Relaxed structures from a DFT study of Al on Hf's site next to N on O's site in HfO2 (P21/c); on the O site with 3 Hf at a mean 2.08 Å

They can include metastable forms, forms that only their symmetry keeps from distorting, and reference structures, such as a clean host or a free molecule. Many lattices were held, and may come from another functional. Learned potentials proposed many of the starting structures, and made any amorphous part.

A supercell with the defect (1 Al, 47 Hf, 1 N and 95 O atoms, charge +1, net moment 1 μB), relaxed in HSE06:
144
Lattice="-4.2489 10.3633 -5.2169 4.2489 10.3633 5.2169 11.0918 -5.1816 -5.2374" pbc="T T T"
Al 7.473 5.651 -9.312
O 6.32 6.479 -8.062
N 8.708 5.095 -8.012
O 6.624 9.033 -7.736
O 6.504 3.698 -7.643
O 3.395 6.073 -7.07
O 8.481 0.858 -7.031
O 8.576 5.962 -6.958
O 8.481 11.227 -7.038
Hf 5.103 4.932 -6.78
Hf 5.075 10.174 -6.759
Hf 7.311 2.364 -6.307
Hf 2.238 7.564 -6.343
Hf 7.261 7.593 -6.342
O 9.026 8.601 -6.074
O 9.006 -1.705 -6.042
O 9.067 3.434 -6.021
O 3.891 3.488 -6.01
O 3.925 8.648 -6.035
O -1.26 8.779 -5.842
O 10.783 -3.847 -5.442
O 10.857 1.26 -5.353
O 5.741 6.447 -5.398
O 5.743 1.257 -5.345
O 10.883 6.441 -5.303
O 0.62 6.452 -5.339
O 0.609 11.613 -5.323
O 5.741 11.621 -5.337
O 10.9 11.666 -5.347
O 6.221 3.928 -5.085
O 1.138 9.095 -5.134
O 6.233 9.092 -5.136
O 8.059 6.87 -4.495
O -2.275 12.073 -4.463
O 8.045 1.726 -4.396
O 2.935 6.883 -4.443
O 2.927 12.081 -4.413
O 8.06 12.085 -4.423
Hf 9.748 -2.349 -4.168
Hf -0.342 7.841 -4.215
Hf 9.751 7.985 -4.154
Hf 4.664 2.798 -4.149
Hf 9.762 2.79 -4.133
Hf 4.649 7.982 -4.148
Hf -0.531 13.136 -4.138
Hf 4.653 13.174 -4.146
Hf 9.785 13.191 -4.113
Hf 6.863 0.217 -3.703
Hf 11.983 0.211 -3.711
Hf 1.806 5.353 -3.69
Hf 6.883 5.397 -3.716
Hf 12.004 5.408 -3.679
Hf 1.754 10.591 -3.714
Hf 6.876 10.587 -3.707
Hf 11.986 10.582 -3.701
Hf 6.874 15.768 -3.714
O 8.58 -0.856 -3.423
O 3.484 4.274 -3.39
O 8.601 4.312 -3.424
O 3.445 9.469 -3.417
O 8.568 9.461 -3.424
O 3.456 14.674 -3.399
O 8.572 14.686 -3.448
O 5.31 6.507 -2.751
O 10.416 11.626 -2.756
O 5.298 1.331 -2.726
O 10.427 1.331 -2.731
O 0.238 6.468 -2.725
O 10.409 6.518 -2.732
O 0.164 11.674 -2.707
O 5.296 11.692 -2.738
O 5.305 16.879 -2.723
O 0.486 8.992 -2.596
O 5.782 -1.334 -2.515
O 0.674 3.841 -2.519
O 5.796 3.844 -2.488
O 10.906 3.846 -2.506
O 5.767 9.026 -2.515
O 10.902 9.02 -2.521
O 0.66 14.205 -2.49
O 5.778 14.21 -2.518
O 2.521 0.901 -1.849
O 7.6 0.871 -1.804
O 2.528 6.037 -1.814
O 7.625 6.071 -1.84
O 12.718 6.054 -1.823
O 2.457 11.2 -1.805
O 7.621 11.242 -1.839
O 2.513 16.484 -1.778
Hf 4.213 15.321 -1.559
Hf 4.22 -0.205 -1.532
Hf 4.245 4.949 -1.514
Hf -0.898 4.961 -1.529
Hf 9.333 4.966 -1.541
Hf 4.21 10.143 -1.536
Hf 9.337 10.147 -1.55
Hf -0.891 15.336 -1.527
Hf -0.761 10.123 -1.381
Hf 1.334 2.388 -1.13
Hf 6.433 2.383 -1.081
Hf 11.576 2.381 -1.084
Hf 1.345 7.509 -1.079
Hf 6.443 7.554 -1.096
Hf 11.539 7.565 -1.098
Hf 6.447 12.735 -1.102
Hf 1.33 12.753 -1.083
Hf 1.33 17.972 -1.044
O 13.302 3.448 -0.821
O 3.04 3.462 -0.798
O 8.145 3.471 -0.8
O 3.025 8.637 -0.815
O 8.135 8.662 -0.795
O 3.04 13.826 -0.821
O 4.878 6.436 -0.12
O 9.982 6.438 -0.125
O 4.873 11.625 -0.14
O 0.229 3.946 0.103
O 5.33 3.916 0.128
O 10.463 3.924 0.096
O 0.304 9.085 0.132
O 5.334 9.105 0.108
O 10.454 9.108 0.094
O 0.216 14.306 0.113
O 5.352 14.303 0.088
O 0.222 19.635 0.187
O 2.081 6.876 0.781
O 7.183 6.878 0.782
O 12.291 6.918 0.783
O 2.077 12.097 0.806
O 7.199 12.055 0.765
O 2.067 17.373 0.896
Hf 3.789 7.983 1.082
Hf 8.89 7.981 1.069
Hf 3.792 13.17 1.067
Hf 5.987 5.4 1.528
Hf 6.011 10.581 1.511
O 2.598 4.3 1.816
O 2.619 9.487 1.805
O 2.625 14.695 1.786
O 7.688 9.433 1.857
O 4.435 6.513 2.495
O 4.451 11.689 2.458
O 4.921 9.024 2.747
Hf 3.341 10.15 3.682
